Relaxed crystal structures

LaVO4 (P3121), relaxed in r2SCAN:
{"group": "P3_121", "cell": {"a": 7.398, "c": 6.718}, "sites": [["La", "3a", 0.4845, 0, "1/3"], ["V", "3b", 0.47, 0, "5/6"], ["O", "6c", 0.4154, 0.1444, 0.9935], ["O", "6c", 0.6721, 0.1465, 0.6762]]}

LaVO4 (P6422), relaxed in r2SCAN:
{"group": "P6_422", "cell": {"a": 7.429, "c": 6.732}, "sites": [["La", "3c", 0.5, 0, 0], ["V", "3d", 0.5, 0, 0.5], ["O", "12k", 0.4448, 0.1448, 0.658]]}

CeVO4 (P3121), relaxed in r2SCAN:
{"group": "P3_121", "cell": {"a": 7.324, "c": 6.707}, "sites": [["Ce", "3a", 0.4882, 0, "1/3"], ["V", "3b", 0.4754, 0, "5/6"], ["O", "6c", 0.4197, 0.1466, 0.9921], ["O", "6c", 0.6786, 0.1464, 0.6744]]}

YbVO4 (I41/amd), relaxed in r2SCAN:
{"group": "I4_1/amd", "origin": 2, "cell": {"a": 7.041, "c": 6.235}, "sites": [["Yb", "4a", 0, 0.75, 0.125], ["V", "4b", 0, 0.25, 0.375], ["O", "16h", 0, 0.4367, 0.2006]]}

ScVO4 (P3112), relaxed in r2SCAN:
{"group": "P3_112", "cell": {"a": 6.749, "c": 6.647}, "sites": [["Sc", "3a", 0.1377, 0.8623, "1/3"], ["V", "3b", 0.1914, 0.8086, "5/6"], ["O", "6c", 0.0143, 0.2036, 0.9809], ["O", "6c", 0.0841, 0.536, 0.2735]]}

GdVO4 (P3121), relaxed in r2SCAN:
{"group": "P3_121", "cell": {"a": 7.13, "c": 6.58}, "sites": [["Gd", "3a", 0.4836, 0, "1/3"], ["V", "3b", 0.4653, 0, "5/6"], ["O", "6c", 0.4071, 0.1489, 0.995], ["O", "6c", 0.6747, 0.1509, 0.6725]]}

LaVO4 (Cmcm), relaxed in r2SCAN:
{"group": "Cmcm", "cell": {"a": 7.384, "b": 6.546, "c": 7.462}, "sites": [["La", "4c", 0, 0.1298, 0.25], ["V", "4c", 0, 0.6367, 0.25], ["O", "8f", 0, 0.2003, 0.5703], ["O", "8g", 0.1821, 0.4775, 0.25]]}
